Relaxed crystal structures

Li7Ge2 (Cmmm), relaxed in PBE:
{"group": "Cmmm", "cell": {"a": 9.212, "b": 13.217, "c": 4.479}, "sites": [["Ge", "4i", 0, 0.3206, 0], ["Ge", "4h", 0.156, 0, 0.5], ["Li", "2a", 0, 0, 0], ["Li", "2c", 0.5, 0, 0.5], ["Li", "4g", 0.3409, 0, 0], ["Li", "4j", 0, 0.1718, 0.5], ["Li", "8p", 0.182, 0.1611, 0], ["Li", "8q", 0.3423, 0.1583, 0.5]]}

Li9Al4 (C2/m), relaxed in PBE:
{"group": "C2/m", "cell": {"a": 18.921, "b": 4.462, "c": 5.372, "beta": 107.86}, "sites": [["Al", "4i", 0.151, 0, 0.0845], ["Al", "4i", 0.3858, 0, 0.7044], ["Li", "2a", 0, 0, 0], ["Li", "4i", 0.085, 0, 0.5313], ["Li", "4i", 0.2326, 0, 0.6233], ["Li", "4i", 0.3078, 0, 0.1416], ["Li", "4i", 0.4564, 0, 0.2383]]}

Li12Al2Si3 (R-3m), relaxed in PBE:
{"group": "R-3m", "cell": {"a": 4.46, "c": 44.433}, "sites": [["Si", "3a", 0, 0, 0], ["Li", "6c", 0, 0, 0.0602], ["Li", "6c", 0, 0, 0.1167], ["Al", "6c", 0, 0, 0.1786], ["Si", "6c", 0, 0, 0.2365], ["Li", "6c", 0, 0, 0.2948], ["Li", "6c", 0, 0, 0.3488], ["Li", "6c", 0, 0, 0.4141], ["Li", "6c", 0, 0, 0.4696]]}
